Relaxed structures: amorphous SiO2/HfO2 with an oxide layer of 75% Ti and 25% Nd

Each slab has the added oxide between SiO2 below and HfO2 above. Learned potentials melted, quenched and relaxed it. DFT then relaxed only its middle, for up to 12 steps.

A slab (Hf24Nd2O111Si24Ti6), relaxed in r2SCAN:
167
Lattice="10.5 0 0 0 10.5 0 0 0 29" pbc="T T F"
O 0.84 8.941 5.204
O 9.098 7.178 5.447
O 5.346 7.885 5.523
O 3.725 9.862 5.467
O 8.989 4.465 5.709
O 6.382 10.398 5.658
O 1.665 0.791 5.771
O 8.192 1.866 5.864
O 2.261 3.598 5.936
O 4.191 5.452 5.9
O 6.791 5.821 5.924
Si 2.143 9.735 5.908
Si 9.937 8.491 5.983
Si 5.168 9.394 6.091
O 8.937 9.77 6.073
Si 8.383 5.905 6.193
Si 5.375 6.476 6.322
Si 7.77 0.373 6.372
Si 1.586 2.216 6.533
Si 9.028 3.075 6.561
O 0.037 2.566 6.739
Si 2.922 4.879 6.727
O 1.899 6.135 6.966
O 2.336 8.826 7.27
O 10.449 7.977 7.438
Si 1.474 7.513 7.746
O 5.347 9.317 7.72
O 8.534 5.994 7.818
O 2.355 1.893 7.92
O 5.153 6.781 7.919
O 7.542 0.557 7.967
O 8.458 3.424 8.059
O 3.437 4.273 8.158
Si 5.214 8.133 8.834
Si 8.52 4.809 8.929
Si 2.932 2.97 8.973
O 1.383 7.322 9.37
Si 7.246 10.238 9.396
O 6.656 8.678 9.523
O 4.235 2.433 9.771
O 7.2 5.126 9.795
O 9.8 4.728 9.871
O 4.077 8.025 9.923
O 1.762 3.21 10.047
O 6.148 0.695 10.083
O 8.562 10.277 10.338
Si 5.431 1.957 10.728
Si 0.907 7.637 10.913
O 0.068 1.324 10.964
O 0.232 9.105 11.098
O 6.454 3.116 11.158
Si 6.917 4.658 11.314
Si 1.074 2.533 11.362
Si 3.626 8.411 11.43
O 3.242 9.982 11.371
Si 9.808 10.427 11.361
Si 9.89 4.986 11.472
O 10.44 6.505 11.577
O 2.29 7.585 11.778
O 5.775 5.605 11.942
O 4.842 1.365 12.138
O 0.366 3.836 12.056
O 8.369 4.769 12.095
O 2.286 1.861 12.209
Si 3.364 0.7 12.432
O 4.823 8.039 12.47
O 9.355 0.049 12.928
Si 5.359 6.642 13.154
O 3.552 0.104 13.891
O 5.76 3.257 13.882
O 4.05 5.971 13.917
O 0.209 2.024 13.975
Nd 6.103 0.602 14.24
O 6.568 6.677 14.175
Si 9.435 1.058 14.252
O 8.051 1.907 14.366
Ti 4.431 4.16 14.549
O 8.903 6.027 14.734
O 2.893 3.292 14.834
O 7.405 9.293 14.755
O 1.367 6.042 14.889
Nd 7.64 4.16 15.228
O 2.019 8.627 15.191
Ti 2.917 7.085 15.363
Ti 7.765 7.683 15.382
Hf 1.237 2.617 15.533
O 4.436 8.181 15.662
Ti 3.139 10.018 15.717
O 9.72 0.514 15.761
Ti 10.371 5.994 15.801
O 4.815 0.604 16.019
O 10.209 4.044 16.018
O 1.835 0.761 16.132
O 5.297 4.504 16.071
O 9.598 7.707 16.41
O 6.897 7.41 16.898
O 3.031 6.5 17.117
O 8.107 4.88 17.443
Hf 10.446 0.576 17.616
O 0.959 2.568 17.647
Hf 4.905 7.792 17.643
O 3.524 9.621 17.6
O 6.223 2.419 17.747
O 3.637 2.418 17.761
O 0.396 5.988 17.824
O 0.957 9.281 17.8
O 6.027 9.537 17.915
Hf 4.923 0.758 18.049
Hf 4.895 4.027 18.002
Hf 9.951 4.039 18.21
O 5.443 5.927 18.244
Ti 10.104 7.985 18.177
O 9.085 2.078 18.262
O 9.096 9.742 18.368
Hf 7.31 5.879 19.139
Hf 2.168 6.098 19.114
O 3.281 4.401 19.21
O 8.652 7.447 19.205
Hf 2.279 2.462 19.27
Hf 7.482 2.548 19.336
O 3.433 7.704 19.329
Hf 7.393 9.251 19.309
Hf 2.343 9.462 19.303
O 0.939 0.735 19.601
O 3.52 0.695 19.594
O 6.478 0.709 19.723
O 0.869 4.142 19.726
O 6.098 4.075 19.723
O 8.638 4.257 19.737
O 0.877 7.712 19.733
O 6.196 7.692 19.756
O 2.074 2.436 21.395
O 7.322 2.447 21.387
O 2.076 5.941 21.393
O 7.326 5.933 21.386
O 2.072 9.438 21.394
O 7.32 9.434 21.386
O 4.796 2.44 21.581
O 10.048 2.44 21.581
O 4.799 5.939 21.579
O 10.051 5.941 21.586
O 4.795 9.44 21.582
O 10.046 9.44 21.581
Hf 0.665 0.689 21.877
Hf 5.912 0.69 21.869
Hf 0.668 4.189 21.877
Hf 5.919 4.189 21.872
Hf 0.667 7.691 21.879
Hf 5.915 7.689 21.869
Hf 3.333 2.438 22.977
Hf 8.581 2.439 22.971
Hf 3.336 5.938 22.975
Hf 8.58 5.937 22.973
Hf 3.33 9.438 22.978
Hf 8.579 9.438 22.97
O 2.039 0.688 23.349
O 7.289 0.691 23.335
O 2.045 4.191 23.347
O 7.292 4.191 23.348
O 7.29 7.686 23.338
O 4.482 0.689 23.401
O 9.729 0.689 23.399
O 4.486 4.188 23.399
O 9.733 4.187 23.401
O 2.042 7.691 23.35
O 4.484 7.688 23.398
O 9.731 7.69 23.402

A slab (Hf24Nd2O111Si24Ti6), relaxed in r2SCAN:
167
Lattice="10.5 0 0 0 10.5 0 0 0 29" pbc="T T F"
O 9.739 0.756 5.123
O 1.187 9.284 5.253
O 8.738 3.546 5.55
O 8.251 6.157 5.534
O 9.006 8.667 5.451
Si 10.173 9.781 5.709
O 2.245 6.961 5.91
O 3.973 8.956 5.852
O 6.047 0.08 5.968
Si 9.345 2.083 6.033
O 5.645 2.652 6.059
O 3.972 4.904 6.059
O 6.487 8.022 6.121
Si 2.411 8.58 6.124
Si 8.047 7.609 6.248
Si 8.325 4.835 6.471
Si 5.438 9.182 6.527
O 3.032 2.526 6.577
O 0.265 2.458 6.699
Si 4.377 3.445 6.691
Si 6.451 1.424 6.771
Si 2.793 5.747 6.838
O 8.058 1.578 6.894
Si 1.647 2.975 7.332
O 1.712 4.614 7.31
O 6.914 4.845 7.318
O 10.213 9.863 7.33
O 9.506 5.06 7.584
O 2.159 9.079 7.66
O 8.411 7.379 7.857
O 3.34 6.514 8.15
O 5.422 9.258 8.17
O 5.941 1.275 8.304
O 4.755 3.789 8.251
O 0.404 7.352 8.253
Si 0.667 8.96 8.274
Si 9.608 6.411 8.482
Si 6.05 4.673 8.699
O 1.731 2.239 8.761
Si 6.022 10.405 9.189
O 9.683 1.458 9.535
O 5.419 5.96 9.508
O 7.083 3.927 9.696
Si 3.852 6.429 9.664
O 0.587 9.484 9.748
O 7.592 10.261 9.668
Si 0.624 2.118 9.936
O 9.562 5.996 10.037
O 0.308 3.628 10.383
O 3.573 7.847 10.432
Si 8.598 0.713 10.522
O 2.956 5.368 10.536
O 5.158 10.473 10.54
O 1.249 1.151 11.096
Si 10.016 4.84 11.084
Si 7.351 3.476 11.229
Si 0.627 10.14 11.207
O 7.75 1.89 11.268
O 9.537 10.346 11.581
O 8.664 4.297 11.798
Si 3.008 8.293 11.909
Si 2.312 5.431 12.026
O 1.598 9.124 12.005
O 6.011 3.775 12.069
O 0.661 5.429 12.094
Si 5.164 10.399 12.169
O 4.134 9.206 12.59
O 4.587 1.327 12.704
O 2.711 6.878 12.693
O 2.888 4.138 12.839
O 6.618 10.094 12.792
Ti 4.906 2.981 13.331
Ti 7.2 9.381 14.428
O 0.908 2.087 14.518
O 6.161 2.809 14.531
Ti 2.034 3.582 14.488
O 7.994 7.735 14.46
O 0.713 9.761 14.9
O 3.744 3.077 15.007
O 1.528 5.039 15.211
O 5.657 9.01 15.283
Nd 0.859 7.491 15.43
Si 0.932 0.735 15.491
O 8.275 10.34 15.486
O 3.14 7.645 15.581
Nd 8.135 2.197 15.922
O 9.25 5.607 15.998
Ti 8.059 6.93 16.117
O 2.33 0.802 16.33
O 6.044 1.03 16.278
Ti 5.033 2.527 16.348
O 6.113 6.505 16.253
Ti 4.686 7.853 16.287
O 10.253 1.082 16.61
O 9.455 8.074 16.728
O 6.343 3.599 16.955
Hf 9.36 9.94 17.507
O 0.986 6.581 17.713
O 8.711 3.464 17.777
O 4.068 3.961 17.819
O 4.355 9.186 17.788
O 4.174 6.555 17.873
O 7.398 8.921 17.869
O 0.944 9.422 17.911
O 7.966 0.944 17.999
O 4.386 1.357 17.951
O 0.944 4.008 17.986
Hf 5.883 5.35 18.049
Hf 2.702 0.038 18.104
Hf 9.723 5.225 18.072
O 7.818 6.124 18.077
Hf 6.127 0.105 18.225
Hf 2.518 5.321 18.33
O 2.404 1.552 19.4
Hf 8.106 2.501 19.448
Hf 0.8 7.986 19.395
Hf 0.779 2.722 19.549
Hf 4.387 2.743 19.49
Hf 7.852 7.757 19.476
Hf 4.303 7.944 19.531
O 6.173 1.612 19.637
O 9.694 6.723 19.57
O 5.994 6.817 19.617
O 9.462 9.224 19.641
O 9.787 1.481 19.674
O 5.948 4.151 19.793
O 2.519 6.79 19.759
O 2.642 9.337 19.884
O 5.918 9.39 19.94
O 2.627 4.093 19.97
O 9.585 4.103 19.962
O 0.795 2.968 21.57
O 4.32 2.969 21.572
O 7.808 2.966 21.575
O 0.81 8.219 21.568
O 4.33 8.22 21.565
O 7.82 8.217 21.57
O 0.811 0.246 21.761
O 4.316 0.248 21.759
O 7.814 0.248 21.767
O 0.812 5.494 21.767
O 4.318 5.495 21.768
O 7.814 5.497 21.773
Hf 2.564 9.637 22.045
Hf 6.066 9.633 22.049
Hf 2.563 4.388 22.052
Hf 6.066 4.382 22.061
Hf 9.56 4.381 22.058
Hf 9.562 9.632 22.051
Hf 0.807 1.719 23.152
Hf 4.312 1.718 23.153
Hf 7.81 1.719 23.16
Hf 0.816 6.971 23.154
Hf 4.321 6.973 23.153
Hf 7.818 6.973 23.16
O 2.554 3.018 23.519
O 6.06 3.016 23.538
O 9.553 3.016 23.536
O 2.571 8.271 23.517
O 6.071 8.269 23.528
O 9.567 8.268 23.53
O 2.561 0.578 23.57
O 6.058 0.573 23.576
O 9.563 0.573 23.578
O 2.567 5.831 23.576
O 6.065 5.827 23.585
O 9.569 5.826 23.582

A slab (Hf24Nd2O111Si24Ti6), relaxed in r2SCAN:
167
Lattice="10.5 0 0 0 10.5 0 0 0 29" pbc="T T F"
O 8.508 2.124 5.396
O 2.84 7.321 5.446
O 8 7.351 5.407
O 0.157 7.94 5.363
O 0.565 1.267 5.55
O 5.884 2.443 5.635
O 5.411 6.386 5.611
O 2.162 9.77 5.56
O 3.276 1.653 5.766
O 7.429 4.682 5.764
O 9.048 9.944 5.761
Si 1.643 8.293 5.943
Si 9.534 1 6.029
Si 9.2 8.319 6.013
Si 7.337 3.072 6.069
Si 6.974 6.236 6.082
Si 1.981 0.748 6.175
Si 3.934 6.487 6.305
O 3.195 5.057 6.53
Si 4.66 1.943 6.585
O 4.979 0.571 7.401
O 1.437 8.235 7.54
O 9.583 1.3 7.632
O 9.196 7.953 7.615
O 7.467 2.858 7.677
O 4.41 3.12 7.674
O 7.012 6.582 7.683
O 4.149 7.168 7.747
O 1.915 0.639 7.821
Si 3.121 4.091 7.818
O 1.792 3.168 7.95
O 7.395 0.229 8.247
Si 8.22 1.629 8.435
Si 8.152 7.243 8.644
Si 5.835 0.018 8.654
Si 1.863 1.843 8.912
O 5.296 9.069 9.008
Si 1.405 7.841 9.094
O 3.399 4.846 9.225
O 0.997 6.268 9.191
Si 4.34 7.808 9.181
O 8.898 6.091 9.488
O 2.864 8.179 9.735
O 0.527 1.637 9.785
O 7.631 8.258 9.789
O 5.633 0.931 9.951
O 8.467 2.049 9.957
O 10.271 4.021 9.952
O 2.964 1.946 10.149
Si 10.31 5.619 10.107
O 0.36 8.621 10.053
O 5.014 6.723 10.153
Si 9.911 2.565 10.463
Si 4.25 5.331 10.517
O 5.454 4.268 10.851
Si 7.594 8.438 11.408
Si 5.72 0.498 11.504
Si 0.151 8.964 11.631
O 3.226 5.645 11.725
O 0.074 5.926 11.656
O 0.594 0.007 11.818
Si 3.25 1.785 11.756
O 6.554 9.66 11.756
O 9.062 8.874 11.934
O 4.143 0.428 11.969
O 6.431 1.829 12.131
O 9.873 2.375 12.083
Si 5.735 3.319 12.137
O 7.134 7.106 12.174
O 4.154 2.945 12.504
O 1.887 1.987 12.666
O 1.086 8.198 12.703
Si 0.372 1.27 12.775
Hf 1.68 6.136 12.849
O 6.803 4.066 13.089
Ti 7.229 5.887 13.535
O 1.716 4.55 14.015
O 10.37 0.91 14.223
O 8.767 6.006 14.41
O 3.141 1.04 14.721
Nd 8.098 2.19 14.726
Ti 2.517 2.815 14.671
O 5.939 6.155 14.686
O 2.144 6.99 14.669
O 6.421 0.844 14.986
Nd 1.704 9.369 14.98
O 3.762 4.117 15.303
O 3.834 9.091 15.744
O 6.783 3.735 15.847
Hf 4.752 0.451 15.886
O 1.316 2.75 15.887
Ti 2.323 5.608 15.861
Ti 5.257 4.977 15.953
Hf 9.206 6.803 16.213
O 0.042 8.332 16.199
O 0.476 5.407 16.371
O 4.019 6.312 16.478
O 7.653 7.991 16.453
O 9.105 2.643 16.909
O 4.218 2.061 17.023
Hf 0.312 3.628 17.478
O 8.798 5.182 17.584
O 2.095 9.746 17.608
O 5.33 9.953 17.587
O 2.37 4.461 17.702
O 2.091 7.131 17.678
Hf 3.911 8.246 17.663
Hf 7.41 3.486 17.839
O 5.621 4.628 17.806
O 5.703 7.388 18.03
Hf 0.593 8.372 18.241
O 9.189 7.668 18.308
Ti 7.308 8.242 18.287
Ti 3.406 2.902 18.394
O 1.663 2.119 18.494
O 6.709 1.828 18.563
Hf 5.631 0.409 19.336
Hf 2.207 5.728 19.334
Hf 2.217 0.319 19.353
Hf 5.584 5.836 19.419
O 0.234 4.333 19.461
Hf 9.166 5.911 19.469
O 3.83 6.847 19.501
O 3.902 1.587 19.621
O 7.165 9.557 19.61
O 7.47 4.339 19.738
O 0.537 6.868 19.681
O 7.351 6.881 19.684
O 3.831 9.509 19.667
O 3.844 4.267 19.785
O 0.568 9.675 19.755
O 2.136 0.176 21.444
O 5.633 0.183 21.44
O 9.13 0.179 21.441
O 2.135 5.427 21.445
O 5.632 5.434 21.442
O 9.133 5.428 21.44
O 2.133 2.899 21.636
O 5.632 2.906 21.634
O 9.134 2.902 21.636
O 2.133 8.148 21.638
O 5.633 8.156 21.641
O 9.133 8.151 21.631
Hf 0.384 4.016 21.926
Hf 3.882 4.019 21.926
Hf 7.383 4.02 21.923
Hf 0.383 9.265 21.923
Hf 3.881 9.268 21.928
Hf 7.384 9.27 21.924
Hf 2.132 1.429 23.028
Hf 5.632 1.433 23.024
Hf 9.131 1.43 23.026
Hf 2.132 6.679 23.029
Hf 5.632 6.683 23.029
Hf 9.132 6.681 23.023
O 0.381 0.135 23.395
O 3.884 0.137 23.401
O 7.383 0.138 23.399
O 7.381 2.58 23.449
O 0.383 5.385 23.397
O 3.884 5.387 23.401
O 7.383 5.388 23.397
O 0.383 2.577 23.455
O 3.882 2.579 23.452
O 0.38 7.828 23.452
O 3.88 7.828 23.456
O 7.386 7.83 23.451

A slab (Hf24Nd2O111Si24Ti6), relaxed in r2SCAN:
167
Lattice="10.5 0 0 0 10.5 0 0 0 29" pbc="T T F"
O 2.934 7.616 5.016
O 2.021 5.082 5.17
O 2.283 10.496 5.385
O 10.009 3.853 5.535
O 4.697 5.555 5.574
Si 3.159 6.142 5.7
O 1.854 2.555 5.79
O 7.084 4.106 5.791
Si 2.674 8.983 5.898
Si 1.091 3.98 5.968
O 6.705 0.15 6.149
O 9.384 10.019 6.345
Si 2.622 1.268 6.368
O 4.266 1.364 6.356
Si 8.585 3.684 6.382
Si 6.032 5.204 6.465
O 4.204 9.258 6.476
O 8.49 2.088 6.725
O 6.965 6.523 6.718
O 1.292 8.655 6.73
Si 5.177 0.056 6.755
Si 8.154 0.487 6.876
O 9.471 7.399 6.948
Si 10.236 8.835 7.141
O 2.877 6.383 7.287
O 1.141 4.42 7.535
O 8.774 4.814 7.562
Si 8.352 6.4 7.58
O 2.164 1.002 7.928
O 5.543 4.683 7.938
O 5.476 10.496 8.318
Si 2.068 5.465 8.351
O 8.065 0.122 8.454
O 10.206 9.215 8.722
O 3.242 4.42 9.029
O 5.394 2.556 9.081
O 8.045 6.802 9.093
Si 4.826 4.064 9.193
Si 5.055 1.049 9.498
Si 2.033 1.072 9.532
O 1.377 6.215 9.57
Si 9.009 9.948 9.595
O 0.9 2.193 9.834
O 3.544 1.249 10.046
O 1.603 10.251 10.346
O 5.556 4.66 10.558
Si 7.615 7.341 10.553
O 8.207 8.891 10.556
O 9.47 0.575 10.71
O 5.955 7.288 10.686
O 5.882 0.546 10.759
Si 10.356 1.979 11.081
O 3.545 6.048 11.13
Si 1.991 6.447 11.068
Si 5.124 6.045 11.319
O 2.095 7.998 11.323
O 9.308 3.121 11.388
O 8.158 6.447 11.738
Si 1.576 9.434 11.733
O 1.101 5.641 12.143
Si 6.069 0.875 12.308
O 0.845 1.677 12.344
O 0.097 9.242 12.294
Nd 7.848 4.335 12.524
O 7.353 0.024 12.701
O 6.187 2.411 12.763
O 5.429 5.79 12.935
Ti 9.045 9.992 12.884
O 2.516 9.974 12.962
O 4.283 8.027 13.25
O 4.934 0.242 13.311
Si 3.907 9.54 13.708
O 9.508 0.803 14.042
Ti 1.133 5.461 13.957
Si 4.39 6.563 13.995
O 9.585 5.443 14.094
O 2.999 5.734 14.079
Hf 1.02 1.688 14.312
O 8.737 8.816 14.287
O 7.737 3.557 14.748
O 0.774 3.662 14.661
O 0.803 7.034 14.89
Ti 9.304 7.18 14.991
O 2.827 1.491 15.14
Nd 5.988 2.178 15.139
O 3.897 9.478 15.321
O 4.936 6.788 15.505
O 0.812 0.061 15.567
Hf 9.394 4.002 15.742
O 7.805 6.429 15.709
Hf 9.274 10.312 15.941
O 7.232 0.312 16.219
Ti 2.504 0.063 16.355
O 9.667 2.048 16.355
O 9.784 8.315 16.477
O 5.441 4.154 16.593
O 2.078 8.679 16.733
O 10.408 5.576 16.766
Ti 0.873 7.279 16.983
Hf 4.025 7.87 16.987
Hf 6.758 5.634 17.148
O 5.076 1.832 17.349
O 8.32 4.197 17.471
O 4.417 9.699 17.815
O 9.704 0.08 17.928
Si 4.832 3.359 17.924
O 2.62 6.651 17.867
Hf 6.263 0.348 18.039
O 2.127 0.589 18.027
O 3.259 3.542 18.141
O 5.537 6.987 18.117
Ti 9.415 1.976 18.321
O 0.208 3.405 18.596
O 7.687 1.643 18.706
O 7.94 6.43 18.667
O 0.214 7.184 18.735
Hf 9.685 5.289 18.785
O 5.822 3.795 19.146
O 6.757 9.359 19.279
Hf 3.284 10.32 19.515
Hf 2.063 3.582 19.721
O 1.7 8.974 19.7
Hf 10.429 9.888 19.696
Hf 2.059 6.882 19.866
Hf 6.662 7.403 19.889
O 5.201 0.771 19.99
O 10.063 1.371 20.107
O 3.279 5.217 20.148
O 4.072 8.325 20.202
O 2.848 1.758 20.264
O 0.697 5.267 20.278
O 8.646 4.433 20.376
O 8.892 9.071 20.445
Hf 6.802 3.82 20.972
O 5.902 5.801 21.078
Hf 6.821 10.457 21.137
O 7.559 1.984 21.476
O 8.277 6.901 21.456
O 6.306 8.433 21.724
O 2.779 10.242 21.722
O 2.415 3.598 21.848
O 0.29 10.217 21.846
O 2.633 6.857 21.862
Hf 3.991 1.605 21.984
Hf 9.597 1.463 22.137
O 5.039 3.424 22.137
Hf 9.63 5.285 22.102
O 0.176 7.076 22.1
Hf 3.933 5.218 22.162
Hf 4.222 8.642 22.171
O 10.285 3.381 22.341
O 5.218 0.066 22.409
Hf 9.292 8.585 22.507
O 8.289 10.379 22.505
O 7.721 4.798 22.882
Hf 6.847 6.662 22.961
O 4.852 6.809 23.222
Hf 1.598 10.315 23.435
Hf 1.422 3.43 23.542
O 2.81 1.647 23.647
Hf 1.536 6.968 23.561
O 0.306 1.465 23.829
O 2.891 8.693 23.801
O 2.802 5.073 23.87
O 0.326 5.256 23.882
O 8.123 7.789 23.912
O 0.364 8.726 23.986

A slab (Hf24Nd2O111Si24Ti6), relaxed in r2SCAN:
167
Lattice="10.5 0 0 0 10.5 0 0 0 29" pbc="T T F"
O 0.076 7.246 5.061
O 2.615 6.814 5.237
O 3.907 4.44 5.642
O 7.717 6.801 5.591
O 5.443 2.107 5.728
O 1.752 9.341 5.703
O 6.523 4.466 5.779
Si 1.427 7.761 5.813
O 3.986 0.092 5.888
O 5.176 6.732 5.88
Si 9.23 7.217 5.991
Si 3.738 6.014 6.07
O 6.92 10.473 6.074
Si 5.208 3.607 6.205
O 9.103 8.836 6.176
Si 6.545 5.991 6.347
Si 5.449 0.635 6.407
Si 2.524 10.424 6.635
Si 8.323 10.082 6.844
O 1.488 1.186 6.861
O 9.348 0.839 7.046
O 9.539 5.99 7.035
O 10.342 3.313 7.075
O 1.266 7.563 7.43
Si 0.108 1.765 7.555
O 3.376 6.123 7.655
O 5.057 3.62 7.822
Si 10.142 4.735 7.855
O 5.37 0.556 8.027
O 6.45 5.825 7.997
O 2.964 9.984 8.154
O 7.96 9.428 8.271
Si 2.001 6.512 8.426
O 1.083 5.178 8.466
Si 5.653 4.68 8.885
Si 4.172 0.146 9.033
O 9.076 4.415 8.976
O 0.344 1.727 9.159
O 4.308 4.888 9.846
O 2.247 7.212 9.822
O 4.184 1.518 9.949
Si 7.908 9.034 9.874
O 6.713 4.266 10.018
O 9.299 8.197 10.241
O 4.221 9.53 10.244
Si 8.279 4.434 10.344
O 2.131 3.186 10.443
Si 1.248 1.79 10.503
O 6.713 8.146 10.462
O 1.89 0.268 10.677
O 7.963 10.429 10.747
Si 3.323 4.212 10.963
O 8.668 3.11 11.132
O 8.649 5.765 11.168
Si 2.056 6.991 11.406
Si 3.076 9.895 11.379
Si 4.615 1.711 11.532
Si 9.43 7.158 11.477
O 2.749 5.55 11.75
O 6.19 1.583 11.76
O 0.371 1.877 11.842
O 0.505 6.899 11.782
O 4.186 3.226 11.938
O 2.745 8.396 12.011
Si 7.365 0.516 12.135
O 3.822 0.498 12.343
Si 9.479 2.473 12.35
Nd 5.783 7.816 12.544
O 8.545 1.297 12.94
O 8.783 7.693 12.864
O 6.723 9.93 13.133
O 9.799 3.655 13.398
O 5.017 5.991 13.919
O 7.625 5.452 14.217
O 4.594 9.003 14.39
Ti 8.424 7.127 14.591
O 6.853 7.897 14.674
Ti 5.763 4.599 14.8
Ti 8.93 4.198 14.857
O 7.232 3.197 14.956
O 4.41 3.349 14.991
Ti 6.038 9.716 15.076
O 9.807 5.766 15.387
O 2.146 7.055 15.378
O 5.526 1 15.793
O 8.12 0.183 15.941
O 9.545 2.721 15.936
O 1.947 1.179 16.012
Nd 4.302 7.174 15.985
O 9.21 8.202 15.987
Ti 7.269 1.749 16.146
Hf 3.697 2.148 16.334
Hf 0.544 7.176 16.328
O 5.74 5.235 16.479
Ti 0.621 2.271 16.692
O 1.955 3.553 16.674
O 5.92 8.88 16.71
O 0.812 9.082 17.138
Hf 9.213 9.646 17.494
O 7.046 2.32 17.817
O 0.107 0.925 18.007
O 4.115 3.273 18.024
O 0.859 6.168 18.002
O 3.661 8.573 17.983
O 3.834 0.666 18.141
O 3.756 5.857 18.09
O 7.834 4.791 18.271
O 0.031 3.662 18.435
Hf 2.143 9.803 18.435
Hf 5.809 4.527 18.528
Hf 2.197 4.58 18.457
Hf 5.481 9.642 18.517
O 7.465 10.269 18.514
O 9.541 8.297 18.914
Si 9.115 4.325 19.101
Hf 7.381 1.476 19.739
O 2.156 2.976 19.726
Hf 3.844 7.108 19.734
Hf 3.99 1.981 19.778
Hf 0.328 7.11 19.788
O 1.976 8.312 19.796
O 5.432 8.269 19.823
Hf 0.245 1.899 19.857
O 5.76 2.979 19.913
O 8.84 2.984 19.991
O 1.944 0.499 20.113
O 9.51 5.522 20.12
O 5.325 5.604 20.105
O 5.519 0.495 20.167
O 2.089 5.708 20.213
O 9.206 0.559 20.26
O 0.336 1.627 21.876
O 3.826 1.626 21.876
O 7.332 1.622 21.874
O 0.339 6.874 21.857
O 3.822 6.874 21.858
O 7.332 6.868 21.855
O 0.334 4.344 22.069
O 3.834 4.345 22.069
O 7.333 4.339 22.06
O 0.337 9.598 22.059
O 3.832 9.599 22.059
O 7.334 9.594 22.053
Hf 2.083 5.462 22.348
Hf 5.584 5.456 22.343
Hf 9.084 5.455 22.343
Hf 2.084 0.217 22.357
Hf 5.584 0.212 22.351
Hf 9.085 0.211 22.352
Hf 0.336 8.122 23.444
Hf 3.832 8.123 23.445
Hf 7.334 8.12 23.439
Hf 0.334 2.875 23.463
Hf 3.833 2.875 23.463
Hf 7.334 2.873 23.459
O 2.083 1.579 23.839
O 5.584 1.576 23.829
O 9.084 1.575 23.831
O 2.082 6.829 23.822
O 5.582 6.827 23.809
O 9.085 6.824 23.811
O 2.084 4.024 23.882
O 5.587 4.021 23.882
O 9.08 4.02 23.881
O 2.084 9.272 23.876
O 5.586 9.267 23.871
O 9.082 9.265 23.869
